Relaxed surfaces of AlGeTe3 (P-31m)

Miller indices refer to the conventional cell with roughly a = 7.0 Å, c = 7.8 Å. A slab's termination, or an adsorbate's site, needn't be the most stable one. Unless it was free, the lattice is the bulk crystal's, which may come from another functional.

A (0001) slab (2 Al, 2 Ge and 6 Te atoms), relaxed in r2SCAN+rVV10:
10
Lattice="6.9346 0 0 -3.4673 6.0056 0 0 0 17.7992" pbc="T T F"
Te 4.419 0 7.132
Te 1.258 2.179 7.132
Te -2.21 3.827 7.132
Ge 0 0 7.708
Al 3.467 2.002 8.9
Al 0 4.004 8.9
Ge 0 0 10.091
Te 2.516 0 10.667
Te -1.258 2.179 10.667
Te 2.21 3.827 10.667

A (0001) slab with CO added as an adsorbate (2 Al, 1 C, 2 Ge, 1 O and 6 Te atoms), relaxed in r2SCAN+rVV10 with the first 6 atoms held:
12
Lattice="6.9346 0 0 -3.4673 6.0056 0 0 0 17.7992" pbc="T T F"
Te 4.419 0 5.882
Te 1.258 2.179 5.882
Te -2.21 3.827 5.882
Ge 0 0 6.458
Al 3.467 2.002 7.65
Al 0 4.004 7.65
Ge 0.002 0 8.84
Te 2.518 0 9.417
Te -1.257 2.178 9.417
Te 2.212 3.825 9.417
O 0.078 4.017 12.895
C 0.162 2.904 13.052
